Relaxed structures from a DFT study of Cu-Al divacancy in Cu2Al3 (P-3m1)

They can include metastable forms and reference structures, such as a clean host or a free molecule. Learned potentials proposed many of the starting structures, and made any amorphous part.

A periodic cell (Al80Cu53), relaxed in r2SCAN:
133
Lattice="6.1526 -10.6565 0 -6.1526 -10.6565 0 0 0 -14.975" pbc="T T T"
Al 0.019 -14.211 -14.973
Al 4.086 -14.211 -14.973
Al 2.052 -10.675 -14.969
Cu -0.009 -16.584 -14.2
Cu -2.047 -13.035 -14.193
Cu -4.1 -9.472 -14.208
Cu 0.005 -9.483 -14.175
Cu 4.1 -9.483 -14.175
Cu -2.039 -5.928 -14.201
Cu 2.052 -5.931 -14.178
Cu 0 -2.379 -14.193
Cu 2.052 -13.032 -14.127
Al -0.003 -18.954 -13.233
Al -2.049 -15.4 -13.217
Al 2.052 -15.409 -13.234
Al 0.004 -11.857 -13.204
Al 4.101 -11.858 -13.204
Al -4.1 -11.848 -13.235
Al -2.045 -8.298 -13.234
Al 2.052 -8.305 -13.213
Al 0.001 -4.744 -13.217
Al 0.013 -16.601 -11.747
Al -2.052 -13.024 -11.73
Al -4.1 -9.481 -11.737
Al -0.01 -9.505 -11.714
Al 4.115 -9.505 -11.714
Al -2.061 -5.944 -11.747
Al 2.052 -5.937 -11.723
Al 0.004 -2.367 -11.73
Al 2.053 -13.055 -11.613
Cu 0.011 -18.96 -10.791
Cu 2.052 -15.46 -10.757
Cu -2.033 -15.396 -10.755
Cu -4.1 -11.83 -10.785
Cu -2.059 -8.303 -10.791
Cu 2.052 -8.343 -10.765
Cu -0.015 -4.74 -10.755
Cu -0.025 -11.859 -10.731
Cu 4.13 -11.859 -10.73
Al -4.1 -14.199 -9.989
Al 0.095 -14.216 -10.004
Al 4.01 -14.216 -10.005
Al 2.053 -10.801 -9.961
Al -4.1 -7.128 -9.974
Al 0.004 -7.13 -9.995
Al 4.101 -7.13 -9.996
Al -2.033 -10.669 -9.925
Al 6.138 -10.669 -9.925
Cu 0.015 -16.586 -9.223
Cu -1.996 -13.051 -9.2
Cu -4.1 -9.495 -9.192
Cu 0.037 -9.515 -9.185
Cu 4.068 -9.514 -9.185
Cu -2.063 -5.93 -9.223
Cu 2.052 -5.898 -9.192
Cu -0.052 -2.395 -9.2
Al -0.017 -18.954 -8.246
Al -2.019 -15.41 -8.223
Al 0.376 -12.298 -8.164
Al 3.728 -12.3 -8.164
Al -4.1 -11.88 -8.241
Al -2.03 -8.298 -8.246
Al 2.053 -8.226 -8.247
Al -0.029 -4.753 -8.223
Al 2.052 -14.884 -8.073
Cu 2.053 -10.637 -7.416
Al 0.162 -16.534 -6.779
Al -1.985 -12.98 -6.752
Al -4.1 -9.48 -6.75
Al -2.21 -5.878 -6.78
Al -0.063 -2.324 -6.752
Al -0.079 -9.485 -6.719
Al 4.185 -9.485 -6.719
Al 2.052 -5.897 -6.726
Cu 0.047 -18.906 -5.777
Cu -1.979 -15.36 -5.772
Cu -4.1 -11.849 -5.793
Cu 0.032 -11.823 -5.758
Cu 4.073 -11.823 -5.758
Cu 2.053 -8.287 -5.8
Cu -2.094 -8.25 -5.777
Cu -0.069 -4.703 -5.772
Al 0.261 -14.235 -5.294
Al 3.843 -14.235 -5.295
Al -2.052 -17.752 -5.034
Al 2.053 -17.641 -4.988
Al -2.041 -10.662 -4.984
Al 6.145 -10.663 -4.983
Al 0.004 -7.096 -5.034
Al 2.052 -3.559 -5.002
Al 2.052 -10.642 -4.884
Cu -0.018 -16.544 -4.245
Cu -2.015 -13.06 -4.236
Cu 2.052 -12.98 -4.2
Cu -4.1 -9.435 -4.231
Cu -0.013 -9.446 -4.176
Cu 4.118 -9.446 -4.176
Cu -2.03 -5.887 -4.245
Cu 2.052 -5.917 -4.181
Cu -0.033 -2.403 -4.236
Al 2.052 -15.337 -3.39
Al -2.035 -15.389 -3.252
Al -4.1 -11.851 -3.272
Al 0.011 -11.857 -3.253
Al 4.093 -11.857 -3.253
Al 2.052 -8.28 -3.252
Al -0.012 -4.733 -3.252
Al -0.005 -18.922 -3.249
Al -2.043 -8.265 -3.249
Al 0.019 -16.561 -1.782
Al -2.043 -13.031 -1.773
Al -4.1 -9.47 -1.776
Al -2.067 -5.905 -1.782
Al -0.005 -2.374 -1.773
Al 2.052 -13.025 -1.747
Al -0.008 -9.477 -1.745
Al 4.112 -9.477 -1.745
Al 2.052 -5.911 -1.748
Cu 2.052 -15.393 -0.851
Cu 0.013 -18.941 -0.799
Cu -2.041 -15.396 -0.785
Cu -4.1 -11.841 -0.811
Cu -0.007 -11.839 -0.787
Cu 4.112 -11.839 -0.787
Cu -2.06 -8.284 -0.799
Cu 2.052 -8.297 -0.786
Cu -0.007 -4.739 -0.785
Al 2.052 -17.744 -0.016
Al -2.048 -10.66 -0.004
Al 0.001 -7.114 -0.009
Al 4.104 -7.114 -0.009
Al 2.052 -3.558 -0.009
Al 0 -0.004 -0.004

A periodic cell (Al80Cu53), relaxed in r2SCAN:
133
Lattice="6.1526 -10.6565 0 -6.1526 -10.6565 0 0 0 -14.975" pbc="T T T"
Al -2.046 -17.762 -14.965
Al 2.052 -17.745 -14.973
Al 0.017 -14.207 -14.971
Al -2.045 -10.659 -14.973
Al 2.053 -10.67 -14.962
Al 6.151 -10.656 -14.965
Cu -0.004 -16.575 -14.179
Cu -2.055 -13.033 -14.196
Cu -4.099 -9.468 -14.199
Cu 0.005 -9.468 -14.175
Cu 4.102 -9.471 -14.169
Cu -2.046 -5.916 -14.188
Cu 2.053 -5.92 -14.169
Cu -0.002 -2.374 -14.193
Cu 2.049 -13.025 -14.123
Al 0.001 -18.94 -13.22
Al -2.05 -15.386 -13.201
Al 2.049 -15.385 -13.217
Al 4.092 -11.852 -13.216
Al -4.098 -11.848 -13.229
Al 0.001 -11.846 -13.208
Al -2.043 -8.285 -13.224
Al 2.047 -8.291 -13.204
Al -0.002 -4.735 -13.212
Al 0.006 -16.557 -11.72
Al -2.026 -13.011 -11.737
Al -4.086 -9.481 -11.733
Al -0.01 -9.505 -11.71
Al 4.099 -9.486 -11.715
Al -2.067 -5.918 -11.733
Al 2.055 -5.925 -11.713
Al -0.004 -2.359 -11.736
Al 2.018 -13.031 -11.586
Cu 0.009 -18.95 -10.787
Cu -4.095 -11.829 -10.78
Cu 4.12 -11.84 -10.777
Cu -2.062 -8.287 -10.787
Cu 2.057 -8.324 -10.76
Cu -0.033 -4.72 -10.758
Cu -2.011 -15.375 -10.743
Cu 2.035 -15.414 -10.742
Cu -0.044 -11.838 -10.747
Al -2.043 -17.762 -9.971
Al 6.152 -10.654 -9.961
Al -4.105 -7.111 -9.995
Al 0.003 -7.11 -9.998
Al 2.048 -3.551 -10.022
Al 3.997 -14.163 -9.947
Al 2.019 -10.817 -9.939
Al -2.015 -10.667 -9.899
Al 0.144 -14.076 -9.77
Cu -2.045 -13.053 -9.253
Cu 0.011 -16.54 -9.196
Cu -4.097 -9.476 -9.194
Cu 0.048 -9.482 -9.205
Cu 4.079 -9.486 -9.189
Cu -2.057 -5.905 -9.197
Cu 2.059 -5.897 -9.188
Cu -0.02 -2.385 -9.201
Al 4.051 -11.906 -8.262
Al -0.012 -18.938 -8.247
Al -2.038 -15.356 -8.226
Al -4.065 -11.871 -8.24
Al -2.018 -8.305 -8.248
Al 2.036 -8.239 -8.248
Al 0 -4.74 -8.234
Al 2.066 -15.369 -8.149
Cu 1.99 -10.673 -7.445
Al 1.955 -13.089 -6.848
Al -1.894 -12.943 -6.805
Al -4.103 -9.476 -6.755
Al 0.036 -16.562 -6.735
Al -0.095 -9.532 -6.74
Al 4.158 -9.462 -6.715
Al -2.085 -5.921 -6.743
Al 2.064 -5.919 -6.73
Al -0.008 -2.347 -6.748
Cu 0.03 -18.928 -5.768
Cu -2.02 -15.371 -5.773
Cu 4.094 -11.865 -5.781
Cu -4.088 -11.844 -5.788
Cu 0.065 -11.84 -5.758
Cu -2.088 -8.27 -5.768
Cu 2.05 -8.304 -5.797
Cu -0.026 -4.724 -5.781
Al 2.05 -17.621 -5.06
Al 3.969 -14.261 -5.114
Al 0.101 -14.236 -5.069
Al -4.092 -14.203 -5.015
Al -2.019 -10.677 -5.02
Al 0.014 -7.118 -5.024
Al 4.089 -7.103 -4.995
Al -0.001 -0.01 -4.983
Al 2.061 -10.646 -4.89
Cu -0.016 -16.57 -4.211
Cu -2.034 -13.054 -4.223
Cu 2.06 -13.016 -4.204
Cu -0.001 -9.457 -4.171
Cu 4.122 -9.457 -4.17
Cu -4.088 -9.435 -4.238
Cu -2.031 -5.921 -4.219
Cu 2.048 -5.907 -4.18
Cu -0.027 -2.399 -4.223
Al 2.055 -15.38 -3.358
Al -4.096 -11.85 -3.265
Al 0.008 -18.931 -3.236
Al -2.053 -15.389 -3.235
Al -0.001 -11.85 -3.243
Al 4.105 -11.85 -3.247
Al -2.038 -8.28 -3.239
Al 2.054 -8.276 -3.241
Al -0.003 -4.737 -3.244
Al 0.007 -16.567 -1.754
Al -2.051 -13.027 -1.762
Al -4.096 -9.471 -1.77
Al -2.06 -5.915 -1.763
Al 0.002 -2.37 -1.763
Al 2.056 -13.031 -1.743
Al -0.003 -9.472 -1.739
Al 4.112 -9.472 -1.734
Al 2.049 -5.912 -1.736
Cu 0.012 -18.943 -0.785
Cu -2.046 -15.39 -0.773
Cu 2.052 -15.396 -0.838
Cu -4.102 -11.835 -0.803
Cu -0.001 -11.841 -0.791
Cu 4.111 -11.839 -0.79
Cu -2.058 -8.286 -0.787
Cu 2.054 -8.29 -0.776
Cu -0.011 -4.733 -0.78
Al 4.082 -14.204 0.001
Al 0 -7.103 -0.001
Al 2.048 -3.553 -0.005

A periodic cell (Al80Cu53), relaxed in r2SCAN:
133
Lattice="6.1526 -10.6565 0 -6.1526 -10.6565 0 0 0 -14.975" pbc="T T T"
Al 0.015 -14.212 -14.959
Al 4.098 -14.212 -14.958
Al -2.042 -10.667 -14.967
Al 2.056 -10.676 -14.958
Al -4.096 -7.11 -14.967
Al 0.002 -0.01 -14.966
Cu 0.005 -16.585 -14.18
Cu -2.045 -13.034 -14.18
Cu -4.096 -9.481 -14.181
Cu 0.006 -9.482 -14.18
Cu 4.107 -9.482 -14.18
Cu -2.046 -5.928 -14.18
Cu 2.056 -5.929 -14.173
Cu 0.005 -2.377 -14.18
Cu 2.056 -13.034 -14.121
Al 0.003 -18.953 -13.219
Al -2.041 -15.399 -13.212
Al 2.056 -15.396 -13.197
Al -4.096 -11.852 -13.219
Al 0.011 -11.852 -13.197
Al 4.102 -11.852 -13.197
Al -2.043 -8.296 -13.219
Al 2.056 -8.303 -13.212
Al 0 -4.742 -13.212
Al 0.02 -16.59 -11.722
Al -2.042 -13.019 -11.723
Al -4.096 -9.481 -11.714
Al -0.005 -9.492 -11.723
Al 4.118 -9.492 -11.722
Al -2.06 -5.933 -11.723
Al 2.056 -5.929 -11.713
Al 0.002 -2.362 -11.722
Al 2.056 -13.033 -11.597
Cu 0.012 -18.958 -10.772
Cu -2.017 -15.385 -10.752
Cu -4.096 -11.842 -10.772
Cu -2.052 -8.301 -10.772
Cu 2.056 -8.331 -10.752
Cu -0.024 -4.728 -10.752
Cu 2.056 -15.431 -10.72
Cu -0.02 -11.835 -10.72
Cu 4.132 -11.835 -10.72
Al -2.043 -17.771 -9.989
Al -4.096 -14.215 -9.989
Al 0.003 -7.115 -9.989
Al 0.092 -14.167 -9.944
Al 4.02 -14.167 -9.943
Al 2.056 -10.766 -9.944
Al -2.044 -10.666 -9.928
Al -4.096 -7.111 -9.928
Al 0.003 -0.01 -9.928
Cu 0.018 -16.554 -9.204
Cu -2.012 -13.038 -9.204
Cu -4.096 -9.481 -9.175
Cu 0.026 -9.508 -9.204
Cu 4.086 -9.508 -9.204
Cu -2.058 -5.898 -9.204
Cu 2.057 -5.929 -9.184
Cu -0.028 -2.382 -9.204
Al -0.01 -18.945 -8.234
Al -2.034 -15.395 -8.228
Al -4.096 -11.867 -8.234
Al -2.03 -8.288 -8.234
Al 2.056 -8.31 -8.228
Al -0.005 -4.739 -8.228
Al 2.056 -14.851 -8.132
Al 0.483 -12.125 -8.132
Al 3.629 -12.125 -8.131
Al 0.071 -16.557 -6.764
Al -1.988 -12.991 -6.764
Al -0.002 -9.552 -6.764
Al 4.115 -9.553 -6.764
Al -2.111 -5.9 -6.764
Al -0.053 -2.335 -6.764
Al -4.096 -9.481 -6.734
Al 2.056 -5.929 -6.738
Cu 0 -18.951 -5.786
Cu -2.03 -15.393 -5.784
Cu -4.097 -11.855 -5.786
Cu -2.04 -8.294 -5.786
Cu 2.056 -8.315 -5.784
Cu -0.01 -4.736 -5.784
Cu 2.057 -15.434 -5.737
Cu -0.022 -11.834 -5.737
Cu 4.134 -11.834 -5.737
Al 0.044 -14.195 -5.085
Al 4.069 -14.195 -5.085
Al 2.056 -10.71 -5.085
Al -6.14 -10.661 -4.977
Al -2.053 -10.661 -4.977
Al -4.097 -7.122 -4.977
Al 0.006 -7.113 -5.026
Al 4.106 -7.113 -5.026
Al 2.056 -3.562 -5.026
Cu 2.056 -13.033 -4.251
Cu 0.002 -16.579 -4.213
Cu -2.041 -13.04 -4.213
Cu -4.096 -9.481 -4.19
Cu 0.013 -9.482 -4.213
Cu 4.099 -9.482 -4.213
Cu -2.042 -5.923 -4.213
Cu 2.056 -5.929 -4.192
Cu 0.001 -2.383 -4.213
Al -2.032 -15.394 -3.253
Al 2.056 -8.313 -3.253
Al -0.008 -4.737 -3.253
Al -0.003 -18.949 -3.247
Al 2.056 -15.37 -3.249
Al -4.096 -11.859 -3.248
Al 0.033 -11.865 -3.249
Al 4.079 -11.865 -3.248
Al -2.037 -8.292 -3.248
Al 0.011 -16.582 -1.754
Al -2.04 -13.03 -1.754
Al 0.005 -9.488 -1.754
Al 4.107 -9.488 -1.754
Al -2.051 -5.926 -1.754
Al -0.001 -2.373 -1.754
Al 2.056 -13.034 -1.747
Al -4.096 -9.481 -1.745
Al 2.056 -5.929 -1.749
Cu 0.006 -18.954 -0.79
Cu -2.041 -15.399 -0.787
Cu 2.056 -15.405 -0.787
Cu -4.096 -11.848 -0.79
Cu 0.003 -11.848 -0.787
Cu 4.11 -11.848 -0.787
Cu -2.047 -8.298 -0.79
Cu 2.056 -8.302 -0.787
Cu 0.001 -4.743 -0.787
Al 0.005 -7.113 0.001
Al 4.107 -7.113 0.001
Al 2.056 -3.561 0.001

A periodic cell (Al80Cu53), relaxed in r2SCAN:
133
Lattice="6.1526 -10.6565 0 -6.1526 -10.6565 0 0 0 -14.975" pbc="T T T"
Al -4.101 -7.105 -14.972
Al 4.102 -7.105 -14.972
Al 0 -0.001 -14.972
Cu 0 -16.573 -14.184
Cu -2.054 -13.027 -14.183
Cu 2.054 -13.027 -14.183
Cu -4.097 -9.476 -14.184
Cu 0 -9.47 -14.183
Cu 4.098 -9.476 -14.184
Cu -2.05 -5.92 -14.18
Cu 2.05 -5.92 -14.18
Cu 0 -2.37 -14.18
Al 0.001 -18.946 -13.221
Al -2.051 -15.387 -13.216
Al 2.051 -15.387 -13.216
Al -4.096 -11.845 -13.216
Al 0 -11.841 -13.223
Al 4.096 -11.845 -13.216
Al -2.045 -8.293 -13.216
Al 2.045 -8.292 -13.216
Al 0 -4.737 -13.225
Al 0 -16.562 -11.718
Al -2.023 -13.009 -11.722
Al 2.024 -13.01 -11.721
Al -4.087 -9.482 -11.718
Al 0 -9.505 -11.721
Al 4.088 -9.481 -11.718
Al -2.059 -5.926 -11.722
Al 2.059 -5.926 -11.723
Al 0.001 -2.359 -11.723
Cu 0 -18.946 -10.779
Cu -2.044 -15.393 -10.758
Cu 2.044 -15.393 -10.757
Cu -4.097 -11.835 -10.758
Cu 4.098 -11.835 -10.757
Cu -2.054 -8.297 -10.757
Cu 2.054 -8.296 -10.757
Cu 0 -4.737 -10.78
Cu 0 -11.841 -10.719
Al 0 -7.097 -9.992
Al -2.043 -3.557 -9.993
Al 2.043 -3.558 -9.993
Al 0 -14.165 -9.885
Al -2.011 -10.68 -9.884
Al 2.013 -10.68 -9.886
Al -4.102 -7.106 -9.945
Al 4.103 -7.106 -9.945
Al 0.001 0 -9.945
Cu 0 -16.561 -9.187
Cu -2.08 -13.043 -9.234
Cu 2.079 -13.042 -9.233
Cu -4.086 -9.482 -9.187
Cu 4.087 -9.482 -9.187
Cu 0 -9.441 -9.232
Cu -2.056 -5.924 -9.184
Cu 2.056 -5.924 -9.184
Cu 0 -2.363 -9.184
Al 0 -18.946 -8.232
Al -2.059 -15.323 -8.206
Al 2.059 -15.324 -8.207
Al -4.043 -11.884 -8.207
Al 4.046 -11.883 -8.207
Al -1.985 -8.318 -8.207
Al 1.986 -8.317 -8.207
Al 0 -4.737 -8.236
Al -1.564 -12.743 -6.842
Al 1.574 -12.748 -6.838
Al 0.001 -10.028 -6.838
Al 0 -16.565 -6.743
Al -4.09 -9.48 -6.743
Al 4.091 -9.48 -6.743
Al -2.066 -5.93 -6.736
Al 2.066 -5.93 -6.736
Al 0.001 -2.351 -6.736
Cu 0.001 -18.946 -5.787
Cu -2.03 -15.368 -5.766
Cu 2.03 -15.366 -5.767
Cu -4.067 -11.837 -5.767
Cu 4.068 -11.836 -5.766
Cu -2.037 -8.322 -5.767
Cu 2.038 -8.32 -5.766
Cu 0 -4.737 -5.795
Al -4.1 -14.208 -5.043
Al 4.1 -14.208 -5.042
Al 0 -14.109 -5.028
Al -1.964 -10.707 -5.025
Al 1.965 -10.707 -5.026
Al -4.098 -7.103 -4.981
Al 0 -7.107 -5.042
Al 4.099 -7.104 -4.982
Al 0 -0.004 -4.982
Cu -2.077 -13.04 -4.251
Cu 0 -16.544 -4.219
Cu 2.077 -13.041 -4.249
Cu -4.073 -9.49 -4.218
Cu 4.073 -9.49 -4.219
Cu 0 -9.443 -4.249
Cu -2.044 -5.917 -4.198
Cu 2.045 -5.917 -4.198
Cu -0.001 -2.376 -4.198
Al 0 -11.841 -3.373
Al 0 -18.945 -3.257
Al 0 -4.737 -3.256
Al -2.061 -15.383 -3.248
Al 2.062 -15.383 -3.248
Al -4.098 -11.856 -3.248
Al 4.098 -11.856 -3.248
Al -2.036 -8.285 -3.248
Al 2.037 -8.284 -3.248
Al 0 -16.572 -1.759
Al -2.046 -13.022 -1.773
Al 2.045 -13.022 -1.772
Al -4.096 -9.476 -1.759
Al 0 -9.479 -1.772
Al 4.097 -9.476 -1.759
Al -2.053 -5.922 -1.751
Al 2.053 -5.922 -1.752
Al 0 -2.366 -1.752
Cu 0 -18.946 -0.798
Cu -2.05 -15.393 -0.791
Cu 2.05 -15.393 -0.791
Cu -4.101 -11.841 -0.791
Cu 0 -11.841 -0.849
Cu 4.101 -11.841 -0.79
Cu -2.051 -8.29 -0.79
Cu 2.051 -8.29 -0.79
Cu 0 -4.737 -0.79
Al -4.098 -14.208 -0.004
Al 0 -14.199 -0.011
Al 4.099 -14.208 -0.003
Al -2.041 -10.663 -0.012
Al 2.042 -10.663 -0.011
Al 0 -7.108 -0.003
